Relaxed structures from a DFT study of one Ne atom in amorphous HfO2

They can include metastable forms, forms that only their symmetry keeps from distorting, and reference structures, such as a clean host or a free molecule. Many lattices were held, and may come from another functional. Learned potentials proposed many of the starting structures, and made any amorphous part.

A cell of the film with one added Ne (36 Hf, 1 Ne and 72 O atoms), relaxed in r2SCAN+rVV10:
109
Lattice="10.5653 0.1429 -0.1577 0.1421 10.8623 -0.1032 -0.16 -0.1012 11.0849" pbc="T T T"
O 1.877 2.623 -0.032
Hf 7.619 8.955 0.021
O 4.49 1.243 0.105
O 4.277 3.843 0.226
Hf 1.534 9.378 0.289
O 8.508 10.778 0.343
O 6.911 2.303 0.438
Hf 0.122 6.292 0.466
O 0.343 0.278 0.671
Hf 5.402 5.912 0.794
O 10.393 4.347 0.93
O 5.935 7.922 0.905
Hf 8.424 3.593 1.181
Ne 7.793 6.355 1.2
Hf 2.416 4.154 1.299
Hf 4.311 10.521 1.332
O 0.574 8.167 1.49
Hf 5.253 2.607 1.633
O 3.632 5.944 1.575
O 6.264 10.286 1.671
O 6.444 4.38 1.932
O 9.224 1.958 2.049
O 2.296 10.293 2.009
O 8.258 8.897 2.099
O 9.845 6.375 2.152
Hf 7.891 0.336 2.357
Hf 0.525 0.962 2.543
O 3.852 1.398 2.507
O 1.701 5.508 2.645
O 1.371 2.876 2.8
O 6.581 1.844 3.037
O 3.962 3.804 2.954
O 5.533 6.5 2.961
O 8.642 4.31 3.102
Hf 9.961 8.091 3.085
Hf 6.318 8.505 3.101
O 4.377 9.196 3.063
O 9.846 10.687 3.277
Hf 0.083 4.616 3.488
Hf 3.581 5.759 3.682
O 7.844 7.121 3.818
Hf 6.952 5.205 3.893
O 1.245 8.691 4.144
O 7.274 10.441 4.136
O 1.681 0.77 4.193
Hf 2.844 9.897 4.21
Hf 2.981 2.388 4.255
O 0.148 6.249 4.672
O 4.21 0.545 4.826
O 2.397 4.367 4.915
Hf 6.257 1.452 5.003
O 10.448 3.64 5.086
O 5.116 5.422 5.149
O 9.586 8.495 5.116
O 6.812 3.506 5.215
O 3.114 7.258 5.186
O 5.986 8.071 5.221
Hf 9.148 10.534 5.294
O 8.244 5.427 5.6
O 8.192 1.552 5.719
O 4.614 2.682 5.762
Hf 1.124 7.476 5.85
Hf 7.876 7.473 5.896
Hf 8.749 3.529 6.167
O 2.785 10.136 6.324
O 2.266 2.133 6.372
O -0.081 0.309 6.521
Hf 4.663 7.228 6.597
O 7.989 9.484 6.639
Hf 1.367 3.927 6.68
Hf 3.845 0.921 6.836
Hf 5.477 4.231 6.834
O 5.84 0.64 6.938
O 1.317 5.947 7.279
O 6.39 6.265 7.279
O 0.643 8.704 7.382
O 3.938 5.307 7.491
O 10.164 3.757 7.616
O 8.903 7.058 7.674
O 5.378 8.843 7.724
Hf 1.296 10.692 7.794
O 7.373 3.954 7.905
Hf 6.865 10.201 8.114
O 3.304 7.685 8.207
O 4.991 2.824 8.611
O 2.956 0.687 8.677
O 2.115 3.745 8.694
Hf 10.076 8.212 8.803
O 7.638 1.094 8.867
Hf 7.742 5.89 8.946
O 0.251 1.398 9.048
Hf 2.552 5.918 9.002
O 8.589 9.591 9.18
Hf 6.826 2.758 9.564
Hf 4.729 8.257 9.622
O 0.494 9.846 9.559
O 9.636 5.338 9.702
O 6.662 7.376 9.7
Hf 0.179 3.403 9.815
Hf 3.335 2.302 9.869
Hf 9.367 0.564 10.003
O 6.014 9.854 9.99
O 1.123 7.406 10.069
O 4.211 6.321 10.167
O 8.973 2.658 10.363
O 6.987 4.664 10.49
O 9.071 7.589 10.607
O 1.567 5.08 10.743
O 3.36 9.25 10.891

A cell of the film with one added Ne (36 Hf, 1 Ne and 72 O atoms), relaxed in r2SCAN+rVV10:
109
Lattice="10.5653 0.1429 -0.1577 0.1421 10.8623 -0.1032 -0.16 -0.1012 11.0849" pbc="T T T"
Hf 7.607 8.942 -0.002
O 4.526 1.241 0.076
O 4.296 3.809 0.174
Hf 10.601 6.398 0.237
Hf 1.487 9.396 0.271
O 8.5 10.774 0.318
O 6.927 2.356 0.426
O 0.332 0.303 0.636
Hf 5.49 5.901 0.744
O 10.439 4.319 0.939
O 6.133 7.817 0.993
Hf 8.437 3.643 1.176
Hf 2.404 4.147 1.256
Hf 4.295 10.556 1.308
O 0.341 8.214 1.366
Hf 5.255 2.62 1.611
O 3.738 5.742 1.573
O 6.249 10.272 1.623
Ne 2.756 7.815 1.766
O 6.488 4.423 1.921
O 9.215 1.97 2.002
O 9.631 6.332 2.019
O 2.26 10.309 1.98
O 8.253 8.948 2.103
Hf 7.882 0.346 2.328
Hf 0.512 0.977 2.522
O 3.822 1.412 2.453
O 1.684 5.547 2.583
O 1.385 2.884 2.785
O 6.566 1.848 3.014
O 4.017 3.758 2.994
O 5.506 6.511 2.986
Hf 9.886 8.033 3.025
O 8.643 4.256 3.137
Hf 6.324 8.512 3.085
O 4.394 9.252 3.053
O 9.835 10.743 3.265
Hf 0.076 4.604 3.427
Hf 3.606 5.709 3.67
O 7.846 7.134 3.794
Hf 6.953 5.224 3.876
O 1.233 8.673 4.066
O 7.268 10.463 4.121
O 1.67 0.773 4.172
Hf 2.989 2.379 4.243
Hf 2.822 9.9 4.181
O 0.113 6.261 4.565
O 4.202 0.577 4.789
O 2.41 4.366 4.892
Hf 6.263 1.478 4.989
O 10.469 3.662 5.048
O 3.105 7.251 5.149
O 9.579 8.502 5.071
O 6.812 3.525 5.211
O 5.125 5.431 5.16
O 5.992 8.081 5.211
Hf 9.142 10.542 5.26
O 8.25 5.447 5.575
O 8.201 1.572 5.701
O 4.623 2.689 5.784
Hf 1.104 7.468 5.778
Hf 7.873 7.479 5.884
Hf 8.765 3.552 6.129
O 2.784 10.134 6.28
O 2.269 2.118 6.355
O -0.078 0.308 6.484
Hf 1.384 3.921 6.649
Hf 4.659 7.238 6.56
O 8.004 9.483 6.641
Hf 3.86 0.907 6.808
Hf 5.506 4.245 6.841
O 5.855 0.639 6.907
O 1.322 5.947 7.223
O 6.407 6.311 7.271
O 0.65 8.703 7.327
O 3.965 5.324 7.505
O 10.189 3.737 7.571
O 8.93 7.048 7.639
O 5.319 8.909 7.672
Hf 1.301 10.7 7.752
O 7.404 4.002 7.912
Hf 6.856 10.205 8.098
O 3.271 7.69 8.159
O 2.969 0.68 8.647
O 5.033 2.844 8.601
O 2.135 3.752 8.663
Hf 10.083 8.24 8.738
O 7.612 1.099 8.864
O 0.239 1.389 9.007
Hf 2.554 5.916 8.974
Hf 7.756 5.98 8.983
O 8.593 9.589 9.174
O 0.5 9.858 9.524
Hf 6.87 2.796 9.551
Hf 4.665 8.306 9.554
O 9.638 5.258 9.669
O 6.558 7.424 9.658
Hf 3.373 2.299 9.842
Hf 0.201 3.372 9.76
Hf 9.355 0.573 9.985
O 1.064 7.406 10.049
O 6.002 9.853 9.976
O 4.159 6.394 10.198
O 8.978 2.667 10.339
O 8.917 7.433 10.449
O 6.991 4.753 10.535
O 1.558 5.089 10.719
O 3.336 9.287 10.861
O 1.737 2.507 11.002

A cell of the film with one added Ne (36 Hf, 1 Ne and 72 O atoms), relaxed in r2SCAN+rVV10:
109
Lattice="10.5653 0.1429 -0.1577 0.1421 10.8623 -0.1032 -0.16 -0.1012 11.0849" pbc="T T T"
O 1.891 2.615 -0.037
Hf 7.651 8.902 0.041
O 3.572 9.17 -0.025
O 4.487 1.218 0.102
O 4.295 3.849 0.268
Hf 1.538 9.323 0.325
O 8.48 10.757 0.362
O 6.907 2.325 0.473
Hf 0.088 6.244 0.468
O 0.338 0.233 0.692
Hf 5.434 5.864 0.853
O 10.42 4.311 0.958
O 6.167 7.762 1.003
Hf 8.422 3.648 1.202
Hf 2.398 4.156 1.309
Hf 4.305 10.505 1.358
O 0.516 8.12 1.486
O 3.631 5.938 1.6
Hf 5.242 2.596 1.655
O 6.249 10.231 1.687
O 9.207 1.956 2.029
O 6.468 4.39 1.978
O 2.282 10.263 2.029
O 9.611 6.323 2.053
O 8.28 8.925 2.137
Hf 7.875 0.337 2.367
Hf 0.499 0.958 2.55
O 3.816 1.405 2.491
O 1.625 5.552 2.589
O 1.361 2.879 2.81
O 3.957 3.807 2.965
O 5.501 6.48 3.017
O 6.549 1.828 3.061
Hf 9.905 8.009 3.07
Hf 6.328 8.475 3.111
O 4.378 9.171 3.083
O 8.631 4.24 3.173
O 9.823 10.731 3.297
Hf 0.058 4.591 3.472
Hf 3.557 5.764 3.688
O 7.841 7.107 3.832
Hf 6.943 5.2 3.928
O 1.215 8.684 4.137
O 1.672 0.763 4.181
Hf 2.959 2.392 4.244
Hf 2.824 9.884 4.208
O 7.26 10.441 4.155
O 0.107 6.26 4.607
O 4.199 0.552 4.804
O 2.361 4.401 4.873
Hf 6.242 1.449 5.029
O 10.457 3.658 5.087
O 9.559 8.486 5.109
O 5.106 5.412 5.177
O 3.088 7.26 5.19
O 6.001 8.052 5.246
O 6.806 3.503 5.254
Hf 9.112 10.525 5.285
O 8.239 5.429 5.629
O 8.164 1.545 5.76
O 4.61 2.678 5.777
Hf 1.085 7.477 5.832
Hf 7.879 7.468 5.92
Hf 8.764 3.523 6.171
O 10.456 0.512 6.292
O 2.239 2.162 6.304
O 2.753 10.181 6.32
Hf 4.669 7.165 6.573
Hf 1.387 3.956 6.668
O 7.987 9.478 6.673
Hf 3.818 0.946 6.808
Hf 5.5 4.21 6.881
O 5.803 0.618 6.97
O 1.286 5.974 7.287
O 6.364 6.218 7.336
O 3.87 5.181 7.447
O 0.63 8.749 7.35
O 10.193 3.744 7.6
O 8.912 7.053 7.688
O 5.356 8.82 7.73
Hf 1.217 10.789 7.75
O 7.431 3.96 7.954
Hf 6.838 10.175 8.142
O 3.393 7.5 8.184
O 2.857 0.923 8.598
O 5.052 2.877 8.664
O 2.103 3.738 8.699
Hf 10.105 8.226 8.787
Ne 2.899 9.566 8.836
O 7.603 1.063 8.916
O 0.171 1.393 9.031
Hf 2.566 5.845 9.008
Hf 7.795 5.896 9
O 8.589 9.567 9.208
Hf 6.89 2.766 9.6
Hf 4.771 8.156 9.621
O 0.494 9.856 9.569
O 9.677 5.281 9.693
O 6.66 7.37 9.691
Hf 0.188 3.366 9.804
Hf 3.381 2.349 9.891
Hf 9.35 0.533 10.046
O 6 9.785 10.031
O 1.118 7.404 10.071
O 4.245 6.244 10.197
O 8.975 2.644 10.387
O 9.027 7.489 10.546
O 7.078 4.702 10.599
O 1.572 5.071 10.756

A cell of the film with one added Ne (36 Hf, 1 Ne and 72 O atoms), relaxed in r2SCAN+rVV10:
109
Lattice="10.7145 0.1973 -0.1359 0.1943 10.854 0.1814 -0.1322 0.1813 10.7208" pbc="T T T"
Hf 8.782 0.55 -0.052
Hf 9.189 7.834 0.035
Hf 1.425 1.15 0.068
O 7.107 1.954 0.076
Hf 9.925 4.343 0.117
Ne 4.622 1.481 0.274
O 10.118 2.321 0.388
O 3.976 3.958 0.43
O 5.762 5.985 0.398
O 2.391 8.373 0.375
Hf 6.551 9.34 0.438
O 8.059 4.615 0.565
O 8.526 9.522 0.94
O 3.043 10.748 0.968
O 0.236 7.613 1.228
Hf 4.119 7.109 1.285
O 0.379 10.633 1.304
O 2.342 6.17 1.651
O 8.606 6.828 1.69
O 1.593 2.276 1.755
Hf 2.506 4.143 1.777
O 8.6 0.846 1.902
O 0.081 4.786 1.94
O 6.293 7.986 1.927
O 6.217 10.601 2.046
O 6.281 3.789 2.07
Hf 1.587 9.123 2.118
Hf 6.863 5.842 2.286
Hf 6.95 1.922 2.364
Hf 10.37 1.729 2.523
O 3.615 8.66 2.526
Hf 4.176 10.703 2.721
O 4.535 1.747 2.839
O 4.695 5.876 2.788
Hf 10.233 6.629 2.911
O 8.76 2.881 3.066
O 2.346 10.645 3.574
O 0.603 8.157 3.674
Hf 6.83 9.006 3.732
O 3.084 4.011 3.804
O 8.239 5.399 3.821
O 6.293 6.999 4.113
O 10.638 11.029 4.117
O 8.814 7.842 4.187
O 0.46 2.485 4.326
O 8.233 10.355 4.288
O 6.503 1.872 4.392
O 5.229 10.026 4.437
O 0.157 5.133 4.47
Hf 4.529 2.597 4.663
Hf 9.373 3.959 4.689
Hf 4.445 6.1 4.809
Hf 10.053 9.245 4.946
Hf 1.413 0.471 5.156
O 5.369 4.296 5.243
O 2.703 2.059 5.404
Hf 1.685 3.965 5.437
O 3.751 7.927 5.467
Hf 7.623 0.752 5.585
Hf 7.648 6.662 5.624
O 8.999 2.162 5.697
O 2.569 5.79 5.694
O 6.939 8.691 5.854
O 10.716 7.365 6.253
O 1.051 9.473 6.298
O 8.335 4.868 6.401
Hf 4.82 9.328 6.431
O 10.676 4.11 6.504
O 5.893 6.26 6.515
O 3.313 10.713 6.545
O 9.212 10.218 6.747
O 4.875 2.215 6.787
Hf 1.994 7.429 6.814
O 0.666 1.195 7.009
O 6.542 10.855 7.124
O 2.511 3.566 7.302
Hf 5.95 4.262 7.316
O 8.487 7.288 7.457
Hf 2.842 1.559 7.612
Hf 9.617 2.62 7.575
Hf 10.039 5.902 7.642
O 7.465 2.498 7.715
O 3.547 8.309 7.913
O 4.302 5.365 8.038
Hf 7.74 9.117 7.964
O 5.838 8.575 8.053
Hf 0.195 10.088 8.202
O 1.415 5.914 8.264
Hf 5.927 1.368 8.508
O 4.183 0.299 8.771
O 9.683 4.163 8.816
O 1.254 8.423 8.79
O 9.808 1.115 8.947
O 5.109 3.185 9.041
O 6.651 5.26 8.953
Hf 5.31 6.881 9.062
Hf 2.885 4.426 9.158
O 9.477 9.382 9.221
O 1.773 10.934 9.225
O 2.334 2.431 9.474
Hf 3.123 9.475 9.501
O 7.226 10.753 9.629
O 10.021 6.507 9.71
O 7.24 8.002 9.889
O 3.348 6.541 9.996
Hf 1.333 6.822 10.369
O 4.741 8.653 10.464
O 1.328 4.699 10.564
Hf 6.048 4.127 10.659

A cell of the film with one added Ne (36 Hf, 1 Ne and 72 O atoms), relaxed in r2SCAN+rVV10:
109
Lattice="10.7145 0.1973 -0.1359 0.1943 10.854 0.1814 -0.1322 0.1813 10.7208" pbc="T T T"
O 6.674 1.879 0.024
Hf 9.185 7.903 0.024
Hf 9.808 4.389 0.064
O 10.048 2.374 0.294
O 7.909 4.498 0.41
O 3.813 3.919 0.456
O 5.717 5.969 0.462
O 2.373 8.415 0.493
Hf 6.583 9.358 0.483
O 8.558 9.622 0.833
O 3.229 10.863 0.773
O 0.196 7.624 1.281
Hf 4.079 7.078 1.354
O 0.503 10.632 1.425
O 8.527 0.973 1.628
O 8.643 6.713 1.592
O 1.483 2.202 1.667
O 2.281 6.175 1.746
Hf 2.268 4.101 1.793
O 10.739 4.856 1.818
O 6.389 7.973 1.939
O 6.268 3.775 2.094
O 6.255 10.578 2.093
Hf 6.895 5.811 2.265
Hf 1.574 9.095 2.259
Hf 10.33 1.628 2.443
Hf 6.885 1.888 2.368
O 3.651 8.677 2.568
Hf 4.19 10.726 2.594
O 4.594 1.746 2.725
O 4.708 5.868 2.816
Hf 10.224 6.561 2.909
O 8.7 2.664 3.246
O 2.429 10.695 3.55
O 2.928 3.796 3.659
O 8.316 5.302 3.74
O 0.676 8.039 3.727
Hf 6.824 9.041 3.736
O 6.384 7.002 4.077
O 10.7 10.922 4.071
O 8.917 7.765 4.207
O 8.3 10.334 4.199
O 0.442 2.38 4.297
O 6.468 1.814 4.428
O 0.245 5.093 4.449
O 5.238 10.069 4.422
Hf 4.481 2.47 4.601
Hf 9.492 3.876 4.698
Hf 4.528 6.248 4.771
Hf 10.171 9.149 4.998
Hf 1.437 0.491 5.137
O 4.937 4.261 5.193
Hf 1.777 4.046 5.387
Hf 7.736 0.708 5.521
O 2.68 2.126 5.499
O 2.613 5.87 5.553
Hf 7.7 6.663 5.622
O 3.852 7.982 5.575
O 6.984 8.718 5.829
O 8.922 2.252 5.957
O 8.8 5.107 6.249
O 1.169 9.486 6.301
O 5.946 6.049 6.36
O 0.18 7.231 6.461
Hf 4.868 9.46 6.46
O 3.399 10.848 6.459
O 0.212 3.777 6.678
O 9.293 10.194 6.712
O 4.969 2.192 6.793
Ne 7.103 3.608 6.794
O 0.684 1.12 6.987
Hf 2.204 7.366 6.955
O 6.634 10.911 7.095
O 2.935 3.74 7.27
Hf 5.022 4.379 7.281
O 8.526 7.33 7.434
Hf 2.925 1.595 7.628
Hf 10.099 5.955 7.612
Hf 9.894 2.536 7.72
O 3.918 5.924 7.919
O 3.525 8.632 7.947
Hf 7.743 9.138 7.946
O 5.865 8.459 7.975
Hf 0.296 10.02 8.182
O 1.41 5.897 8.329
O 7.982 1.959 8.494
Hf 5.948 1.43 8.555
O 4.25 0.349 8.768
O 9.717 4.221 8.767
O 6.183 5.151 8.893
O 1.293 8.41 8.917
O 4.746 3.156 9.044
O 1.939 10.969 9.085
O 10.217 0.994 9.16
O 1.893 2.583 9.25
Hf 5.284 6.958 9.192
O 9.464 9.412 9.157
Hf 2.733 4.486 9.259
O 7.089 10.641 9.576
O 9.995 6.568 9.712
Hf 3.162 9.558 9.668
O 7.233 7.967 9.901
O 3.308 6.559 10.122
Hf 8.507 0.888 10.371
Hf 1.283 6.89 10.451
O 4.77 8.638 10.539
O 1.216 4.767 10.585
Hf 1.195 1.28 10.678
Hf 5.813 4.063 10.687

A cell of the film with one added Ne (36 Hf, 1 Ne and 72 O atoms), relaxed in r2SCAN+rVV10:
109
Lattice="10.7145 0.1973 -0.1359 0.1943 10.854 0.1814 -0.1322 0.1813 10.7208" pbc="T T T"
Hf 9.135 7.676 0.022
Hf 1.681 1.208 0.129
Hf 9.977 4.215 0.058
O 6.295 1.894 0.173
O 10.36 2.197 0.241
O 8.091 4.009 0.279
O 2.361 8.409 0.373
O 3.937 3.941 0.489
O 5.784 6.012 0.47
Hf 6.599 9.404 0.501
O 3.355 10.824 0.861
O 8.587 9.35 1.06
O 0.191 7.52 1.218
Hf 4.126 7.131 1.264
O 0.512 10.554 1.266
O 8.546 0.981 1.549
O 8.549 6.491 1.533
O 2.346 6.181 1.556
Hf 2.47 4.163 1.801
O 1.637 2.26 1.865
O 0.083 4.689 1.934
O 6.341 7.997 1.968
O 6.316 3.888 2.125
Hf 6.868 1.934 2.209
Hf 1.582 9.03 2.173
O 6.251 10.573 2.163
Hf 6.744 5.882 2.436
Hf 10.348 1.736 2.466
O 3.616 8.679 2.515
Hf 4.191 10.742 2.733
O 4.504 1.798 2.795
O 4.639 5.957 2.851
Hf 10.124 6.536 2.883
O 8.753 2.815 3.068
O 2.337 10.615 3.532
O 0.449 8.146 3.606
Hf 6.814 9.039 3.743
O 3.096 4.081 3.833
O 8.266 5.425 3.84
Ne 2.324 6.793 3.798
O 10.629 11.033 4.032
O 8.742 7.853 4.137
O 6.263 7.026 4.191
O 8.257 10.379 4.204
O 6.467 1.831 4.316
O 0.424 2.449 4.325
O 0.162 5.122 4.436
O 5.219 10.074 4.494
Hf 4.562 2.635 4.646
Hf 9.362 3.928 4.681
Hf 4.433 6.103 4.902
Hf 10.017 9.256 4.901
Hf 1.389 0.5 5.12
O 5.424 4.325 5.252
O 2.718 2.068 5.354
Hf 1.684 3.967 5.445
Hf 7.541 0.702 5.535
O 3.754 7.942 5.549
O 8.843 2.172 5.73
Hf 7.665 6.723 5.68
O 2.598 5.748 5.85
O 6.966 8.798 5.881
O 10.744 7.347 6.219
O 1.043 9.476 6.225
O 10.654 4.071 6.444
O 8.369 4.926 6.417
Hf 4.814 9.37 6.467
O 3.289 10.728 6.55
O 5.917 6.314 6.553
O 9.218 10.18 6.716
O 4.883 2.232 6.776
Hf 2.011 7.442 6.88
O 0.669 1.167 6.983
O 2.495 3.574 7.294
O 6.638 10.957 7.277
Hf 5.936 4.305 7.354
O 8.523 7.359 7.487
Hf 2.937 1.602 7.551
Hf 9.519 2.64 7.577
Hf 10.059 5.909 7.608
O 7.389 2.703 7.921
O 4.262 5.46 7.999
O 3.575 8.364 7.981
Hf 7.759 9.201 8.017
O 5.866 8.633 8.054
Hf 0.228 10.115 8.124
O 1.418 5.925 8.284
O 9.622 1.036 8.746
Hf 5.937 1.462 8.737
O 1.258 8.435 8.744
O 4.197 0.349 8.776
O 9.829 4.165 8.765
O 4.962 3.304 8.992
O 6.592 5.343 8.98
Hf 2.918 4.435 9.147
Hf 5.287 6.949 9.052
O 1.681 10.935 9.338
O 2.405 2.428 9.433
O 9.547 9.421 9.35
Hf 3.14 9.56 9.559
O 10.023 6.454 9.682
O 7.331 10.822 9.773
O 7.219 8.075 9.887
O 3.376 6.563 10.005
Hf 1.33 6.823 10.345
O 1.354 4.684 10.549
O 4.77 8.714 10.51
Hf 5.953 4.156 10.67
Hf 9.261 11.189 10.781

A cell of the film with one added Ne (36 Hf, 1 Ne and 72 O atoms), relaxed in r2SCAN+rVV10:
109
Lattice="10.7145 0.1973 -0.1359 0.1943 10.854 0.1814 -0.1322 0.1813 10.7208" pbc="T T T"
Hf 1.549 1.274 0.044
Hf 10.088 3.942 0.077
Hf 1.413 6.288 0.135
Hf 9.173 7.714 0.058
O 6.198 1.989 0.157
O 4.08 3.893 0.305
O 8.147 3.977 0.546
O 2.311 8.292 0.541
Hf 6.602 9.441 0.484
O 5.718 6.036 0.584
O 3.254 10.895 0.853
O 8.559 9.453 1.018
O 8.504 1.18 1.215
O 0.383 10.593 1.21
O 10.724 5.347 1.376
Hf 4.093 7.283 1.367
O 0.153 7.649 1.384
O 0.382 2.309 1.456
O 8.467 6.7 1.634
O 2.637 5.838 1.752
O 6.179 8.1 2.03
Hf 6.843 1.942 2.136
O 6.248 10.732 2.122
O 6.075 3.955 2.181
Hf 3.955 4.217 2.218
Hf 1.447 9.118 2.323
Hf 6.812 5.988 2.481
Hf 10.056 1.362 2.569
O 3.486 8.806 2.631
Ne 1.803 3.512 2.68
Hf 4.179 10.85 2.676
O 4.304 2.058 2.786
Hf 10.153 6.48 2.904
O 4.702 5.998 2.987
O 2.174 0.153 3.236
O 8.558 2.629 3.203
O 0.739 7.807 3.742
O 8.318 5.351 3.817
Hf 6.834 9.121 3.752
O 0.166 10.327 3.903
O 8.359 10.467 4.036
O 8.781 7.837 4.085
O 6.346 7.057 4.219
O 6.376 1.665 4.301
O 3.493 4.186 4.273
O 0.178 4.825 4.276
O 0.198 2.084 4.376
O 5.181 10.095 4.433
Hf 9.322 3.807 4.746
Hf 4.651 2.548 4.927
Hf 10.163 9.015 4.923
Hf 1.406 0.474 5.075
Hf 4.501 6.045 5.104
O 2.628 2.117 5.338
O 5.638 4.224 5.445
Hf 7.63 0.625 5.507
Hf 1.706 4.034 5.523
O 3.847 7.919 5.616
O 2.504 5.868 5.712
Hf 7.77 6.762 5.683
O 6.993 8.929 5.823
O 8.771 2.163 5.902
O 10.717 7.337 6.165
O 1.134 9.441 6.19
O 8.331 4.936 6.416
O 10.65 4.037 6.517
Hf 4.844 9.422 6.482
O 9.27 9.99 6.538
O 3.299 10.743 6.456
O 6.038 6.393 6.554
O 4.789 2.042 6.873
Hf 2.054 7.496 6.917
O 0.724 1.109 7.018
O 2.557 3.596 7.305
O 6.683 11.002 7.259
Hf 6.197 4.464 7.436
O 8.542 7.421 7.501
Hf 2.826 1.554 7.57
Hf 10.13 5.986 7.715
Hf 9.486 2.675 7.789
O 4.304 5.605 7.934
O 3.627 8.399 8.043
O 5.928 8.651 8.042
Hf 7.8 9.275 8.034
Hf 0.205 10.114 8.005
O 7.38 2.796 8.084
O 1.453 5.947 8.171
O 9.14 0.716 8.267
Hf 5.821 1.493 8.711
O 1.296 8.556 8.661
O 4.106 0.28 8.762
O 9.494 4.395 8.826
O 5.07 3.45 8.898
Hf 2.983 4.474 9.122
O 6.656 5.542 9.08
Hf 5.212 7.07 9.114
O 2.531 2.391 9.439
O 9.558 9.393 9.364
O 1.512 10.938 9.428
Hf 2.957 9.5 9.645
O 10.147 6.649 9.678
O 10.216 2.199 9.787
O 7.221 10.864 9.763
O 7.211 8.122 9.952
O 3.299 6.556 10.088
O 1.275 4.496 10.316
O 4.703 8.753 10.542
Hf 9.246 11.196 10.505
Hf 6.086 4.238 10.604

A cell of the film with one added Ne (36 Hf, 1 Ne and 72 O atoms), relaxed in r2SCAN+rVV10:
109
Lattice="10.7145 0.1973 -0.1359 0.1943 10.854 0.1814 -0.1322 0.1813 10.7208" pbc="T T T"
Hf 10.043 4.207 0
Hf 1.736 1.315 0.119
Hf 9.108 7.613 0.07
Hf 9.338 10.861 0.068
O 6.269 1.973 0.174
O 4.136 4.004 0.159
O 8.145 4.082 0.473
O 5.763 6.055 0.477
O 2.347 8.225 0.477
Hf 6.504 9.422 0.471
O 10.724 2.461 0.755
O 3.172 10.602 0.785
O 8.467 9.325 1.071
O 10.643 5.555 1.288
Hf 4.078 7.177 1.323
O 0.137 7.768 1.276
O 0.443 10.641 1.292
O 8.467 1.01 1.453
O 2.711 2.058 1.644
O 2.551 5.834 1.656
O 8.449 6.717 1.719
O 6.165 8.056 1.962
Hf 3.784 3.913 2.064
O 6.029 3.937 2.057
O 6.078 10.682 2.096
Hf 6.797 1.978 2.194
Hf 1.594 9.106 2.185
Hf 3.815 0.219 2.397
Hf 6.716 5.97 2.436
Ne 1.37 3.828 2.514
Hf 10.14 1.567 2.557
O 3.599 8.755 2.568
O 4.695 2.027 2.883
O 4.623 5.85 2.898
Hf 10.193 6.7 2.889
O 8.628 2.784 3.08
O 2.243 10.734 3.476
O 0.648 8.103 3.715
Hf 6.523 9.161 3.735
O 7.986 5.302 3.923
O 3.387 4.038 4.145
O 6.185 7.105 4.149
O 8.17 10.28 4.116
O 10.553 10.91 4.109
O 0.04 4.999 4.231
O 8.836 7.743 4.156
O 0.383 2.359 4.254
O 6.528 1.798 4.394
O 5.028 10.281 4.489
Hf 9.246 3.929 4.683
Hf 4.663 2.494 4.941
Hf 4.398 5.992 4.988
Hf 10.032 9.129 4.982
Hf 1.347 0.442 5.133
O 2.672 1.981 5.33
Hf 1.658 3.907 5.392
O 5.5 4.218 5.443
Hf 7.614 0.597 5.51
O 3.755 7.889 5.546
O 2.434 5.802 5.648
Hf 7.627 6.764 5.606
O 8.874 2.125 5.713
O 6.866 8.868 5.802
O 10.704 7.35 6.177
O 1.024 9.441 6.264
O 10.606 4.1 6.39
O 8.293 4.952 6.449
O 5.92 6.357 6.489
Hf 4.745 9.357 6.475
O 3.175 10.64 6.592
O 9.234 10.149 6.731
O 4.781 1.936 6.875
Hf 1.987 7.448 6.864
O 0.594 1.168 6.967
O 2.48 3.533 7.217
O 6.723 10.955 7.292
Hf 6.211 4.428 7.386
O 8.501 7.413 7.402
Hf 2.841 1.496 7.597
Hf 9.542 2.607 7.557
Hf 10.06 5.947 7.596
O 7.456 2.666 7.885
O 4.312 5.51 7.942
O 3.574 8.312 7.992
O 5.853 8.629 8.033
Hf 7.735 9.194 8.044
O 1.4 5.932 8.165
Hf 0.224 10.125 8.165
Hf 5.888 1.441 8.689
O 9.717 4.171 8.735
O 1.255 8.522 8.739
O 4.205 0.243 8.823
O 5.185 3.372 8.848
O 9.743 1.144 8.943
Hf 2.924 4.478 9.041
O 6.702 5.516 8.995
Hf 5.196 7.004 9.08
O 1.75 11.016 9.253
O 2.58 2.431 9.416
O 9.511 9.429 9.368
O 10.004 6.513 9.61
Hf 3.008 9.462 9.605
O 7.3 10.842 9.787
O 7.211 8.115 9.896
O 3.283 6.542 10.007
O 1.295 4.53 10.326
O 4.71 8.671 10.483
Hf 6.087 4.228 10.554
Hf 1.277 6.529 10.718
